Crystal record: Bi2InTe3SeCl (Cm)

Bi2InTe3SeCl was modelled from Bi2InSe4Cl (C2/m; itself a constructed crystal) by replacing 75% of the Se by Te in an ordered pattern.

Our DFT code relaxed the cell in PBEsol, with our DFT code's soft PAW datasets, plane waves to 420 eV, Gaussian smearing of 0.02 eV. That geometry also served for the hybrid HSE06 (VASP). A copy was also relaxed with r2SCAN (our DFT code).

Computing times, on virtual CPUs of a shared AMD EPYC server
Method | k-points | One run
PBEsol (our DFT code) | 7×7×7 | 3 min on 1 CPU
r2SCAN (our DFT code) | 7×7×7 | 2.9 min on 1 CPU
MS-PBEl (VASP) | 7×7×7 | not given
HSE06 (VASP) | 4×4×4 | not given
One run is the wall time to compute the 8-atom cell from scratch, at fixed geometry with those k-points, plus any analysis of its bands, orbitals and charges, which differs between methods.

A machine-learned potential finds that this structure, once disturbed, distorts and gains at least 20 meV per atom. Spin-orbit coupling is left out of the properties listed below, though the crystal holds Bi and Te.

The crystal is monoclinic (Cm). Its primitive cell in extended XYZ format, in Å:
8
Lattice="0 -4.2093 0 -6.8081 2.1047 -0.1542 -1.5382 2.1047 -8.4767" pbc="T T T"
Cl -4.079 0 -4.377
Te -7.498 0 -5.893
Te -0.763 0 -2.66
Te -4.838 0 -0.732
Se -3.548 0 -8.004
In -1.722 2.105 -8.385
Bi -2.903 -2.105 -2.207
Bi -5.399 2.105 -6.427

Property | Method and value
Band gap (eV) | PBEsol gives 0.58, HSE06 gives 1.17, r2SCAN gives 1.02
Formation energy (eV/atom) | PBEsol gives −0.376, r2SCAN gives −0.473
Volume per atom (Å³) | PBEsol gives 30.24, r2SCAN gives 32.32
Bulk modulus (GPa) | PBEsol gives 24
Harmonic-mean electron mass (m_e) | PBEsol gives 0.220, r2SCAN gives 0.275
Mean electronic permittivity | r2SCAN gives 12.10

In PBEsol the gap is indirect; the valence edge is mainly Te p; the conduction edge is mainly Te p, In s and Bi p.

At 0 K, PBEsol finds a vibration that is very soft or unstable.